Relaxed structures from a DFT study of these cases:
- an O vacancy with added F near the interface of amorphous Al2O3 on amorphous SiO2
- an O vacancy near the interface of amorphous Al2O3 on amorphous SiO2

They can include metastable forms and reference structures, such as a clean host or a free molecule. Learned potentials proposed many of the starting structures, and made any amorphous part.

A periodic cell (Al52FO147Si35, charge +1), relaxed in r2SCAN:
235
Lattice="11 0 0 0 11 0 0 0 24.3453" pbc="T T T"
Al 2.393 8.41 0.04
Al 5.353 1.026 0.13
Al 2.506 2.935 0.155
O 2.886 6.361 0.221
Si 7.122 7.442 0.239
O 1.056 1.974 0.363
Si 8.903 5.182 0.414
O 4.195 8.72 0.362
O 4.088 2.2 0.522
Al 6.011 4.848 0.592
O 2.379 10.309 0.577
Al 0.877 0.232 0.722
Al 10.529 2.839 0.827
O 9.455 1.562 1.151
O 7.66 4.369 1.153
O 6.075 6.573 1.193
Al 9.851 7.782 1.217
O 8.093 8.34 1.23
Al 3.828 10.04 1.591
O 5.131 0.221 1.743
O 9.529 6.064 1.667
O 1.873 8.021 1.702
O 2.644 3.738 1.786
Al 2.394 6.343 1.952
O 5.446 4.158 2.1
Al 4.184 2.991 2.184
O 10.932 3.57 2.392
Al 8.507 1.293 2.526
O 0.626 10.897 2.479
O 10.518 8.563 2.583
Al 7.407 9.125 2.797
O 7.496 10.867 2.766
Al 5.442 6.803 2.93
Al 1.257 9.224 2.857
Al 7.14 4.135 3.002
Al 10.325 5.168 2.994
O 1.188 5.574 2.974
O 5.803 8.493 2.965
O 7.095 2.298 3.102
Al 5.933 0.892 3.249
Al 1.524 3.732 3.211
O 3.693 6.471 3.215
O 3.057 9.918 3.166
O 4.427 2.039 3.643
O 8.774 4.37 3.719
Al 0.331 0.922 3.871
O 9.61 1.397 3.927
O 1.661 2.048 3.921
O 6.389 5.644 3.963
O 8.387 8.426 4.059
O 10.147 6.303 4.322
Al 10.194 8.031 4.306
O 2.771 4.127 4.464
O 0.971 8.58 4.503
Al 3.862 10.332 4.659
O 5.549 10.87 4.676
Al 3.028 5.815 4.814
Al 3.173 2.394 4.995
Al 9.389 2.485 5.309
O 10.853 3.445 5.357
Al 9.153 5.227 5.357
O 0.269 10.938 5.406
O 3.026 0.587 5.603
O 3.545 8.847 5.589
Al 6.239 5.974 5.78
Al 7.89 8.273 5.757
O 4.399 5.814 5.882
Al 1.857 8.387 5.963
O 8.364 3.712 6.082
O 8.049 6.447 6.079
O 6.128 7.774 6.106
O 7.959 10.098 6.099
Al 6.471 0.072 6.227
O 1.97 6.659 6.188
O 9.813 8.405 6.162
Al 9.684 10.53 6.316
Al 1.605 0.211 6.545
O 9.509 1.327 6.638
O 6.529 1.702 6.651
O 3.509 3.037 6.707
O 10.342 5.532 6.744
Al 4.731 8.53 6.827
Al 10.996 3.965 7.001
O 6.088 4.64 7.053
Al 7.106 3.205 7.167
Al 4.316 4.622 7.3
O 1.701 9.588 7.343
O 5.592 9.999 7.257
O 1.263 1.527 7.644
Al 9.73 6.929 7.558
O 1.513 4.319 7.745
Al 1.743 6.061 7.913
O 10.091 10.554 8.065
Al 10.513 1.368 8.245
Al 2.492 2.866 8.236
O 10.137 3.136 8.345
O 3.461 5.881 8.405
O 0.336 7.155 8.531
O 4.005 8.695 8.481
O 8.771 8.103 8.578
O 8.686 5.698 8.751
O 7.394 3.287 8.971
O 4.273 3.64 9.01
Al 2.505 9.446 8.964
Al 5.684 9.537 8.986
Al 8.903 9.761 9.043
Al 9.008 4.068 9.332
O 7.309 10.306 9.316
Al 7.73 6.97 9.468
O 6.2 7.87 9.654
O 5.077 0.027 9.75
O 1.92 2.743 9.927
Al 5.87 3.605 9.857
O 2.492 10.896 9.932
O 10.91 0.995 10.089
Al 3.763 5.249 10.134
Al 0.054 8.003 10.131
F 1.802 5.329 10.177
O 1.796 8.346 10.279
O 5.613 5.238 10.461
O 9.982 9.624 10.496
Al 6.687 0.528 10.555
Al 1.656 1.235 10.789
O 8.415 0.806 10.946
O 9.812 4.082 10.879
Si 9.878 0.197 11.103
O 5.987 2.293 11.078
O 3.916 6.83 11.065
O 7.739 6.666 11.193
Al 4.055 10.774 11.151
Al 1.476 3.889 11.313
Al 5.801 6.933 11.252
O 10.276 7.15 11.345
Si 2.84 7.941 11.577
O 3.294 4.113 11.674
O 3.651 9.256 11.841
O 5.811 10.838 11.984
O 3.123 0.955 12.077
O 0.957 2.288 12.173
O 7.592 3.887 12.163
Si 8.985 6.932 12.255
Si 9.179 4.154 12.368
O 10.42 0.354 12.61
Si 6.439 2.888 12.593
O 0.88 4.887 12.609
O 1.933 7.355 12.746
O 5.958 7.729 12.812
O 9.211 5.584 13.11
O 8.53 8.152 13.202
Si 10.807 1.825 13.262
O 9.669 2.938 13.281
O 5.298 3.797 13.286
Si 3.689 4.002 13.274
Si 6.1 0.195 13.542
O 6.888 1.629 13.503
Si 1.605 5.957 13.546
Si 3.248 1.087 13.722
Si 7.027 8.35 13.846
O 3.091 2.674 14.007
O 3.065 5.307 14.002
O 4.668 0.501 14.215
O 6.887 9.961 14.164
O 2.147 0.17 14.444
O 0.113 1.61 14.815
O 0.652 6.369 14.759
O 6.982 7.658 15.293
Si 1.07 0.567 15.598
Si 10.975 6.484 16.209
O 0.277 10.305 16.155
O 9.792 5.398 16.447
O 10.328 7.953 16.437
O 1.828 1.308 16.783
Si 6.846 7.801 16.895
O 1.144 6.251 17.286
O 5.386 7.236 17.28
Si 10.675 9.294 17.268
O 7.069 9.383 17.323
O 8.141 1.158 17.607
O 7.801 6.701 17.589
O 1.69 3.717 17.669
Si 8.842 5.487 17.771
O 3.172 8.261 17.918
O 8.191 3.986 17.962
O 9.43 9.952 18.032
Si 1.86 2.191 18.118
Si 7.948 10.561 18.086
Si 1.853 5.204 18.27
O 3.414 5.639 18.309
Si 4.197 7.068 18.321
O 0.69 8.947 18.459
Si 8.002 2.492 18.597
O 3.29 1.976 18.848
O 9.761 6.031 18.997
Si 2.191 8.962 18.985
O 0.733 1.661 19.18
O 6.514 2.264 19.232
O 2.643 10.477 19.196
O 7.281 10.746 19.566
O 1.113 5.192 19.721
Si 3.325 0.743 19.904
O 9.048 2.398 19.859
O 4.701 7.258 19.866
O 4.827 0.38 20.24
Si 6.329 0.933 20.162
Si 10.674 5.7 20.295
O 2.318 8.114 20.36
Si 0.783 1.35 20.79
O 9.718 4.672 21.09
Si 3.65 7.531 21.075
O 2.363 1.148 21.17
Si 9.594 3.098 21.23
O 10.915 0.085 21.273
O 0.002 6.799 21.4
O 0.101 2.59 21.563
O 6.631 1.343 21.669
O 3.364 6.212 21.945
O 4.282 8.653 22.053
O 9.906 8.934 22.14
O 8.614 2.78 22.471
Si 10.078 10.479 22.538
Si 0.015 7.844 22.613
O 8.632 0.161 22.753
Si 7.72 1.484 22.837
O 1.516 8.354 22.927
O 2.484 4.091 23.264
Si 3.429 5.382 23.32
Si 5.045 9.172 23.343
O 5.107 10.744 23.378
O 6.459 8.386 23.498
O 4.959 4.926 23.621
O 7.99 6.245 23.881
O 10.825 10.51 23.956
O 10.5 7.327 24.062
O 6.893 1.731 24.204
O 10.018 4.213 24.219

A periodic cell (Al52FO147Si35, net moment 1 μB), relaxed in r2SCAN:
235
Lattice="11 0 0 0 11 0 0 0 24.3453" pbc="T T T"
Al 2.399 8.413 0.038
Al 5.362 1.002 0.131
Al 2.511 2.914 0.135
O 2.886 6.345 0.197
Si 7.134 7.415 0.228
O 1.056 1.956 0.35
O 4.204 8.706 0.339
Si 8.905 5.154 0.403
O 4.089 2.17 0.5
Al 6.004 4.816 0.581
O 2.394 10.292 0.584
Al 0.89 0.216 0.735
Al 10.528 2.813 0.831
O 9.45 1.538 1.149
O 7.657 4.345 1.127
O 6.087 6.542 1.173
Al 9.854 7.763 1.212
O 8.1 8.32 1.216
O 9.543 6.044 1.639
Al 3.849 10.001 1.61
O 5.14 0.196 1.732
O 1.884 8.004 1.693
O 2.648 3.709 1.76
Al 2.397 6.321 1.932
O 5.443 4.117 2.079
Al 4.18 2.951 2.18
O 10.925 3.542 2.392
Al 8.513 1.27 2.538
O 0.621 10.873 2.483
O 10.52 8.539 2.577
Al 7.41 9.103 2.795
O 7.5 10.842 2.759
O 1.194 5.538 2.938
Al 5.454 6.79 2.914
O 5.793 8.487 2.902
Al 1.26 9.202 2.86
Al 7.132 4.107 2.995
Al 10.329 5.152 2.977
O 7.094 2.274 3.087
Al 1.529 3.69 3.186
O 3.711 6.432 3.179
O 3.061 9.892 3.172
Al 5.935 0.866 3.253
O 4.428 1.998 3.636
O 8.763 4.386 3.677
Al 0.329 0.885 3.9
O 9.606 1.36 3.938
O 1.672 2.002 3.878
O 6.368 5.615 3.95
O 8.375 8.375 4.051
O 10.156 6.277 4.311
Al 10.191 8.008 4.307
O 2.79 4.069 4.429
O 0.963 8.569 4.498
Al 3.86 10.305 4.676
O 5.55 10.838 4.67
Al 3.068 5.753 4.767
Al 3.162 2.345 4.993
Al 9.114 5.2 5.32
Al 9.408 2.362 5.383
O 10.891 3.279 5.41
O 0.245 10.917 5.441
O 3.001 0.558 5.607
O 3.552 8.815 5.59
Al 6.217 5.941 5.78
Al 7.87 8.235 5.759
O 4.387 5.722 5.904
Al 1.872 8.339 5.943
O 8.385 3.649 6.047
O 1.973 6.581 6.041
O 8.018 6.404 6.063
O 6.096 7.746 6.055
O 7.963 10.051 6.079
Al 6.49 0.036 6.221
O 9.817 8.359 6.158
Al 9.686 10.422 6.412
Al 1.591 0.161 6.577
O 6.53 1.674 6.623
O 9.469 1.232 6.726
O 3.482 2.98 6.736
O 10.293 5.468 6.7
Al 4.727 8.502 6.856
Al 10.942 3.906 7.014
O 6.108 4.588 7.047
Al 7.135 3.16 7.152
O 5.594 9.977 7.246
Al 4.339 4.525 7.316
O 1.674 9.521 7.33
Al 9.735 6.896 7.552
O 1.232 1.448 7.714
O 1.479 4.255 7.729
Al 1.781 5.978 7.714
Al 2.418 2.798 8.242
O 10.092 10.465 8.167
Al 10.465 1.287 8.323
O 10.135 3.087 8.386
O 0.408 6.962 8.421
O 3.387 5.798 8.468
O 8.727 8.098 8.514
O 3.999 8.713 8.51
O 8.752 5.683 8.805
O 7.441 3.269 8.955
O 4.35 3.644 9.032
Al 2.43 9.357 8.97
Al 5.681 9.586 8.988
Al 8.896 9.699 9.198
O 7.292 10.386 9.309
Al 9.036 4.035 9.376
Al 7.719 6.973 9.424
O 5.023 0.087 9.722
O 6.204 7.917 9.671
Al 5.95 3.623 9.833
O 1.874 2.74 9.964
O 2.389 10.81 9.969
Al 3.929 5.232 10.129
O 10.797 1.01 10.183
Al 0.511 7.028 10.175
F 1.301 5.425 10.29
O 1.893 8.137 10.261
O 5.732 5.269 10.437
Al 6.636 0.612 10.515
Al 1.55 1.191 10.797
O 9.492 9.835 10.812
O 8.257 1.191 10.95
O 9.849 4.112 10.939
O 5.919 2.38 11.097
O 4.003 6.792 11.113
Al 3.995 10.777 11.106
Si 9.616 0.376 11.207
O 7.775 6.76 11.176
Al 5.874 6.992 11.263
O 10.292 7.305 11.28
Al 1.376 3.856 11.363
O 3.219 4.225 11.619
Si 2.918 7.911 11.588
O 3.662 9.258 11.86
O 3.066 0.959 12.04
O 5.777 10.899 11.959
O 0.893 2.282 12.226
O 7.602 3.956 12.205
Si 9.017 7.08 12.213
Si 9.179 4.266 12.418
Si 6.428 2.953 12.581
O 10.127 0.56 12.735
O 0.875 4.863 12.712
O 1.953 7.31 12.715
O 5.989 7.768 12.835
O 9.239 5.731 13.078
O 5.279 3.895 13.233
Si 3.675 4.057 13.221
O 8.555 8.252 13.213
Si 10.723 1.938 13.349
O 9.692 3.151 13.436
Si 6.057 0.25 13.514
O 6.818 1.701 13.528
Si 1.621 5.964 13.59
Si 3.207 1.116 13.671
Si 7.052 8.425 13.848
O 3.084 2.713 13.928
O 3.083 5.33 14.028
O 4.612 0.52 14.189
O 6.854 10.03 14.161
O 2.09 0.224 14.407
O 0.691 6.437 14.797
O 0.098 1.701 14.891
O 7.02 7.727 15.301
Si 1.06 0.618 15.598
Si 10.983 6.525 16.231
O 0.266 10.357 16.165
O 9.797 5.438 16.45
O 10.337 7.992 16.464
O 1.88 1.31 16.778
Si 6.856 7.833 16.896
O 1.135 6.27 17.321
O 5.395 7.247 17.265
Si 10.683 9.341 17.279
O 7.066 9.41 17.351
O 8.144 1.184 17.609
O 7.808 6.732 17.6
O 1.69 3.722 17.666
Si 8.848 5.516 17.774
O 3.172 8.254 17.897
O 8.195 4.013 17.958
Si 1.877 2.195 18.11
O 9.433 9.981 18.051
Si 7.951 10.59 18.098
Si 1.854 5.205 18.278
O 3.418 5.637 18.298
Si 4.203 7.067 18.304
O 0.708 9.002 18.464
Si 8.01 2.52 18.596
O 3.299 1.999 18.862
O 9.767 6.041 19.008
Si 2.214 8.974 18.973
O 0.745 1.643 19.157
O 6.521 2.297 19.232
O 2.708 10.477 19.174
O 7.292 10.782 19.579
O 1.114 5.178 19.728
O 4.707 7.256 19.848
Si 3.341 0.755 19.905
O 9.059 2.424 19.853
Si 6.343 0.971 20.172
O 4.843 0.419 20.26
Si 10.679 5.702 20.305
O 2.332 8.118 20.343
Si 0.785 1.357 20.773
O 9.71 4.685 21.103
Si 3.66 7.528 21.065
O 2.359 1.13 21.161
Si 9.613 3.107 21.232
O 10.884 0.121 21.263
O 0.025 6.8 21.401
O 0.137 2.627 21.522
O 6.655 1.387 21.67
O 3.37 6.204 21.924
O 4.305 8.65 22.03
O 9.936 8.941 22.114
O 8.665 2.745 22.482
Si 10.08 10.483 22.535
Si 0.041 7.856 22.608
O 8.618 0.13 22.76
Si 7.736 1.475 22.852
O 1.546 8.362 22.906
O 2.498 4.07 23.239
Si 3.434 5.368 23.303
Si 5.064 9.156 23.331
O 5.152 10.728 23.357
O 6.469 8.353 23.479
O 4.968 4.915 23.595
O 8.018 6.233 23.862
O 10.848 10.518 23.937
O 10.527 7.352 24.055
O 6.896 1.727 24.204
O 10.027 4.187 24.213

A periodic cell (Al52FO147Si35, charge +1), relaxed in r2SCAN:
235
Lattice="11 0 0 0 11 0 0 0 24.3453" pbc="T T T"
Al 2.397 8.405 0.032
Al 5.37 1.016 0.121
Al 2.515 2.921 0.138
O 2.895 6.352 0.203
Si 7.128 7.422 0.23
O 1.062 1.966 0.361
Si 8.911 5.166 0.402
O 4.199 8.719 0.354
O 4.094 2.179 0.507
Al 6.017 4.823 0.579
O 2.372 10.299 0.583
Al 0.871 0.227 0.731
Al 10.535 2.824 0.833
O 7.668 4.354 1.139
O 9.466 1.545 1.163
O 6.084 6.549 1.183
Al 9.853 7.777 1.196
O 8.094 8.323 1.222
O 9.549 6.056 1.641
Al 3.831 10.036 1.585
O 5.141 0.209 1.732
O 1.878 8.002 1.692
O 2.658 3.719 1.772
Al 2.404 6.325 1.934
O 5.454 4.127 2.086
Al 4.191 2.96 2.176
O 10.935 3.555 2.398
Al 8.516 1.27 2.537
O 0.617 10.884 2.486
O 10.515 8.55 2.568
Al 7.416 9.102 2.799
Al 1.257 9.214 2.838
O 7.501 10.844 2.763
Al 5.46 6.784 2.917
Al 7.145 4.111 2.988
Al 10.338 5.164 2.973
O 1.21 5.548 2.963
O 5.812 8.472 2.959
O 7.101 2.278 3.095
Al 5.94 0.871 3.245
Al 1.536 3.696 3.193
O 3.714 6.439 3.192
O 3.063 9.904 3.159
O 4.43 2.009 3.64
O 8.771 4.394 3.683
Al 0.327 0.895 3.897
O 9.6 1.354 3.947
O 1.676 2.006 3.887
O 6.372 5.616 3.966
O 8.385 8.384 4.062
O 10.166 6.285 4.313
Al 10.195 8.015 4.292
O 2.783 4.077 4.456
O 0.968 8.579 4.481
Al 3.867 10.314 4.654
O 5.554 10.848 4.669
Al 3.067 5.762 4.768
Al 3.163 2.345 4.99
Al 9.126 5.207 5.316
Al 9.405 2.366 5.381
O 10.894 3.271 5.408
O 0.247 10.915 5.439
O 3.005 0.549 5.607
O 3.563 8.819 5.572
Al 6.225 5.945 5.784
Al 7.884 8.241 5.766
O 4.387 5.739 5.909
Al 1.877 8.359 5.916
O 8.397 3.661 6.054
O 8.036 6.411 6.071
O 1.99 6.614 6.066
O 6.113 7.74 6.119
O 7.966 10.054 6.087
Al 6.499 0.051 6.211
O 9.833 8.366 6.155
Al 9.692 10.428 6.407
Al 1.591 0.157 6.567
O 6.541 1.69 6.609
O 9.472 1.235 6.727
O 3.491 2.972 6.736
O 10.315 5.471 6.697
Al 4.737 8.54 6.834
Al 10.939 3.898 7.008
O 6.108 4.597 7.047
Al 7.142 3.173 7.149
O 5.594 10.005 7.24
Al 4.336 4.527 7.309
O 1.691 9.512 7.318
Al 9.742 6.9 7.537
O 1.245 1.44 7.706
O 1.481 4.243 7.712
Al 1.764 5.962 7.71
Al 2.421 2.795 8.233
O 10.112 10.463 8.157
Al 10.478 1.286 8.322
O 10.14 3.085 8.382
O 0.42 6.971 8.412
O 3.374 5.798 8.456
O 8.736 8.102 8.498
O 4.003 8.698 8.472
O 8.751 5.684 8.792
O 7.444 3.275 8.945
O 4.356 3.649 9.019
Al 2.45 9.366 8.962
Al 5.701 9.583 8.974
Al 8.912 9.702 9.188
O 7.305 10.381 9.297
Al 9.041 4.036 9.371
Al 7.749 6.982 9.429
O 6.217 7.905 9.629
O 5.033 0.07 9.711
Al 5.956 3.628 9.825
O 2.407 10.823 9.941
O 1.884 2.739 9.951
Al 3.931 5.232 10.116
O 10.813 1.005 10.172
Al 0.526 7.03 10.172
O 1.907 8.143 10.228
F 1.31 5.428 10.264
O 5.739 5.28 10.401
Al 6.648 0.61 10.508
Al 1.562 1.193 10.795
O 9.507 9.835 10.799
O 8.273 1.191 10.92
O 9.87 4.12 10.92
O 5.924 2.377 11.075
O 4.011 6.797 11.086
Al 4.015 10.788 11.108
Si 9.629 0.376 11.197
O 7.773 6.762 11.169
Al 5.88 6.995 11.245
O 10.276 7.302 11.239
Al 1.377 3.855 11.354
O 3.223 4.236 11.592
Si 2.926 7.912 11.565
O 3.675 9.257 11.822
O 5.782 10.909 11.949
O 3.061 0.953 12.033
O 0.897 2.284 12.212
O 7.615 3.955 12.154
Si 9.02 7.083 12.204
Si 9.191 4.267 12.399
Si 6.438 2.962 12.559
O 10.137 0.559 12.722
O 0.877 4.869 12.691
O 1.937 7.308 12.664
O 5.994 7.792 12.803
O 9.246 5.731 13.059
O 5.291 3.916 13.193
Si 3.685 4.074 13.199
O 8.559 8.257 13.196
Si 10.728 1.938 13.344
O 9.691 3.146 13.413
Si 6.066 0.263 13.508
O 6.828 1.714 13.506
Si 1.619 5.973 13.573
Si 3.21 1.129 13.669
Si 7.054 8.434 13.834
O 3.097 2.73 13.899
O 3.092 5.352 13.993
O 6.868 10.041 14.141
O 4.621 0.535 14.172
O 2.098 0.245 14.412
O 0.692 6.456 14.772
O 0.099 1.705 14.883
O 7.009 7.734 15.28
Si 1.06 0.627 15.606
Si 10.987 6.533 16.216
O 0.277 10.355 16.158
O 9.807 5.439 16.428
O 10.335 7.998 16.447
O 1.865 1.326 16.788
Si 6.862 7.843 16.882
O 1.151 6.283 17.291
O 5.4 7.273 17.261
Si 10.687 9.341 17.273
O 7.084 9.419 17.329
O 8.149 1.191 17.601
O 7.812 6.731 17.568
O 1.715 3.743 17.657
Si 8.852 5.517 17.751
O 8.201 4.015 17.944
O 3.192 8.299 17.913
O 9.445 9.992 18.046
Si 1.883 2.218 18.118
Si 7.961 10.597 18.089
Si 1.869 5.229 18.264
O 3.427 5.672 18.293
Si 4.214 7.1 18.307
O 0.708 8.985 18.455
Si 8.011 2.525 18.588
O 3.309 2.004 18.855
O 9.771 6.05 18.982
Si 2.208 8.988 18.986
O 0.752 1.694 19.18
O 6.524 2.298 19.228
O 2.655 10.501 19.22
O 7.296 10.783 19.569
O 1.123 5.206 19.711
O 9.057 2.431 19.85
Si 3.339 0.773 19.913
O 4.719 7.274 19.855
O 4.842 0.406 20.241
Si 6.34 0.968 20.16
Si 10.683 5.721 20.28
O 2.331 8.116 20.347
Si 0.797 1.382 20.79
O 9.726 4.701 21.084
Si 3.662 7.532 21.063
O 2.378 1.188 21.177
Si 9.599 3.127 21.225
O 10.94 0.109 21.272
O 0.013 6.826 21.375
O 0.104 2.615 21.562
O 6.634 1.377 21.668
O 3.377 6.207 21.927
O 4.287 8.651 22.048
O 9.918 8.958 22.119
O 8.613 2.811 22.463
Si 10.091 10.5 22.527
Si 0.022 7.864 22.594
O 8.649 0.192 22.732
Si 7.729 1.508 22.83
O 1.526 8.362 22.915
O 2.495 4.082 23.251
Si 3.439 5.373 23.303
Si 5.055 9.163 23.336
O 5.136 10.734 23.367
O 6.462 8.363 23.489
O 4.969 4.915 23.606
O 8.001 6.231 23.869
O 10.501 7.34 24.037
O 10.826 10.514 23.951
O 6.904 1.739 24.201
O 10.031 4.195 24.218

A periodic cell (Al52FO147Si35, charge +1), relaxed in r2SCAN:
235
Lattice="11 0 0 0 11 0 0 0 24.3453" pbc="T T T"
Al 2.356 8.424 0.04
Al 5.37 1.059 0.109
Al 2.466 2.925 0.151
O 0.993 1.989 0.318
O 2.863 6.357 0.268
Si 7.075 7.46 0.253
O 4.148 8.771 0.321
O 4.07 2.206 0.499
Si 8.852 5.2 0.479
Al 5.951 4.867 0.631
O 2.303 10.33 0.557
Al 0.787 0.253 0.678
Al 10.482 2.858 0.83
O 9.436 1.551 1.146
O 7.602 4.401 1.222
O 6.017 6.6 1.202
Al 9.815 7.766 1.227
O 8.06 8.349 1.236
Al 3.783 10.109 1.541
O 5.126 0.241 1.716
O 9.479 6.062 1.744
O 1.835 8.042 1.697
O 2.57 3.668 1.799
Al 2.344 6.375 1.988
O 5.372 4.159 2.119
Al 4.13 2.971 2.188
O 10.866 3.585 2.41
O 0.581 10.952 2.448
Al 8.466 1.339 2.522
O 10.469 8.629 2.544
Al 7.391 9.164 2.795
Al 1.227 9.285 2.805
O 7.474 10.904 2.767
Al 5.406 6.85 2.935
O 1.156 5.569 3.002
O 5.791 8.529 2.972
O 7.041 2.326 3.098
Al 7.063 4.163 3.055
Al 10.284 5.162 3.09
O 3.032 9.974 3.122
Al 1.475 3.74 3.242
O 3.668 6.493 3.228
Al 5.909 0.899 3.257
O 4.368 1.991 3.63
Al 0.254 0.943 3.854
O 9.574 1.515 3.908
O 8.693 4.336 3.871
O 1.558 2.085 4.006
O 6.304 5.668 3.964
O 8.367 8.517 4.085
O 10.094 6.388 4.34
Al 10.165 8.123 4.273
O 2.821 4.088 4.428
O 0.956 8.609 4.423
Al 3.846 10.36 4.623
O 5.53 10.894 4.702
Al 3.092 5.758 4.807
Al 3.137 2.368 4.994
Al 9.379 2.696 5.223
O 10.796 3.774 5.319
O 0.172 10.957 5.352
Al 9.137 5.398 5.465
O 3.57 8.865 5.521
O 2.974 0.584 5.58
Al 6.183 6.012 5.806
Al 7.786 8.316 5.762
Al 1.9 8.383 5.828
O 4.376 5.729 5.977
O 7.922 6.527 5.985
O 2.021 6.645 6.029
O 9.861 8.559 6.128
O 7.887 10.122 6.145
O 6.025 7.832 6.159
Al 6.414 0.116 6.281
O 8.574 3.862 6.343
Al 9.606 10.625 6.316
Al 1.529 0.166 6.485
O 9.503 1.453 6.568
O 6.596 1.778 6.555
O 3.484 2.996 6.766
O 10.287 5.847 6.919
Al 4.637 8.608 6.887
Al 10.747 4.172 7.042
O 6.155 4.612 7.01
Al 7.202 3.225 7.221
O 1.614 9.546 7.165
Al 4.419 4.486 7.383
O 5.472 10.086 7.351
Al 10.212 7.463 7.535
O 1.157 1.487 7.575
O 1.407 4.362 7.557
Al 1.871 6.05 7.724
Al 2.219 2.86 8.032
O 10.027 10.626 8.069
Al 10.415 1.423 8.202
O 10.187 3.2 8.438
O 0.867 7.449 8.357
O 3.786 8.57 8.447
O 3.405 5.698 8.537
O 8.959 8.131 8.621
Al 2.084 8.951 8.861
O 7.471 3.162 8.999
O 8.556 5.558 8.992
Al 5.77 9.58 9.05
O 4.602 3.69 9.075
Al 8.963 9.796 9.198
O 7.342 10.424 9.235
Al 7.845 7.015 9.449
Al 9.015 3.997 9.493
O 6.25 7.898 9.607
O 1.945 2.749 9.792
O 2.166 10.589 9.751
F 1.005 5.286 9.905
O 5.088 10.998 9.925
Al 6.094 3.587 9.975
O 10.823 1.131 10.07
Al 4.115 5.194 10.139
Al 6.768 0.59 10.562
Al 1.509 1.206 10.594
O 5.881 5.236 10.595
O 1.934 7.913 10.577
O 8.364 1.388 10.72
O 9.565 9.997 10.794
Al 3.644 10.622 10.758
Al 0.669 6.721 10.918
O 9.847 4.144 11.05
Si 9.655 0.549 11.129
Al 1.43 3.926 11.147
O 5.982 2.299 11.222
O 4.129 6.727 11.191
O 7.82 6.958 11.223
Al 5.981 6.98 11.336
O 10.287 7.51 11.406
O 3.24 4.186 11.54
Si 3.13 7.887 11.733
O 3.884 9.257 11.739
O 2.836 0.801 11.804
O 6.68 10.63 11.995
O 0.939 2.516 12.122
O 1.088 5.492 12.216
Si 9.005 7.223 12.316
O 7.647 3.873 12.409
Si 9.182 4.334 12.524
O 10.153 0.805 12.646
Si 6.455 2.864 12.725
O 6.003 7.681 12.954
Si 3.675 3.894 13.141
O 9.226 5.825 13.105
O 2.405 7.49 13.126
Si 10.849 2.107 13.308
O 5.271 3.84 13.262
Si 6.261 0.095 13.447
Si 3.21 0.908 13.421
O 8.531 8.336 13.361
O 4.66 0.311 13.598
O 9.929 3.385 13.575
Si 1.774 6.076 13.62
O 6.829 1.633 13.692
O 3.133 2.491 13.727
O 2.96 5.05 14.014
Si 7.016 8.373 14.009
O 2.187 0.048 14.313
O 6.709 9.926 14.449
O 0.667 6.279 14.73
O 0.342 1.722 14.776
O 7.056 7.583 15.411
Si 1.177 0.542 15.497
O 0.248 10.367 16.055
Si 0.024 6.428 16.218
O 9.781 5.418 16.436
O 10.502 7.94 16.432
O 2.028 1.183 16.69
Si 6.87 7.725 17.004
Si 10.742 9.339 17.207
O 1.185 6.062 17.258
O 5.425 7.088 17.346
O 7.046 9.305 17.451
O 8.168 1.093 17.592
O 1.612 3.53 17.724
O 7.858 6.67 17.726
Si 8.885 5.436 17.802
O 3.105 7.962 17.846
O 8.242 3.928 17.927
O 9.448 9.887 17.974
Si 1.894 1.991 18.074
Si 7.971 10.509 18.113
Si 1.877 5.025 18.276
O 3.458 5.401 18.279
Si 4.193 6.857 18.324
O 0.804 9.12 18.389
Si 8.046 2.439 18.566
O 3.284 1.878 18.898
Si 2.299 8.888 18.881
O 0.755 1.28 19.017
O 9.839 5.892 19.033
O 3.069 10.289 18.952
O 6.549 2.243 19.188
O 7.348 10.752 19.609
O 1.194 5.121 19.748
O 9.096 2.338 19.823
Si 3.413 0.57 19.853
O 4.631 7.128 19.874
Si 6.398 0.959 20.183
Si 10.745 5.58 20.34
O 2.312 8.152 20.329
O 4.903 0.422 20.359
Si 0.765 1.079 20.65
O 2.303 0.702 21.049
Si 3.611 7.528 21.076
O 10.702 0.016 21.223
Si 9.753 2.941 21.191
O 9.825 4.528 21.15
O 0.306 2.475 21.311
O 0.042 6.696 21.437
O 6.756 1.478 21.645
O 3.304 6.251 21.997
O 4.293 8.673 21.998
O 9.869 8.807 22.153
O 8.954 2.473 22.516
Si 9.964 10.364 22.527
Si 0.009 7.758 22.637
O 8.47 10.928 22.803
Si 7.795 1.395 22.861
O 1.492 8.328 22.924
O 2.452 4.102 23.28
Si 5.024 9.201 23.308
O 5.116 10.776 23.348
Si 3.394 5.394 23.354
O 6.421 8.393 23.5
O 4.931 4.939 23.634
O 7.957 6.258 23.926
O 10.769 10.489 23.906
O 10.508 7.263 24.102
O 6.928 1.74 24.187
O 9.936 4.228 24.244
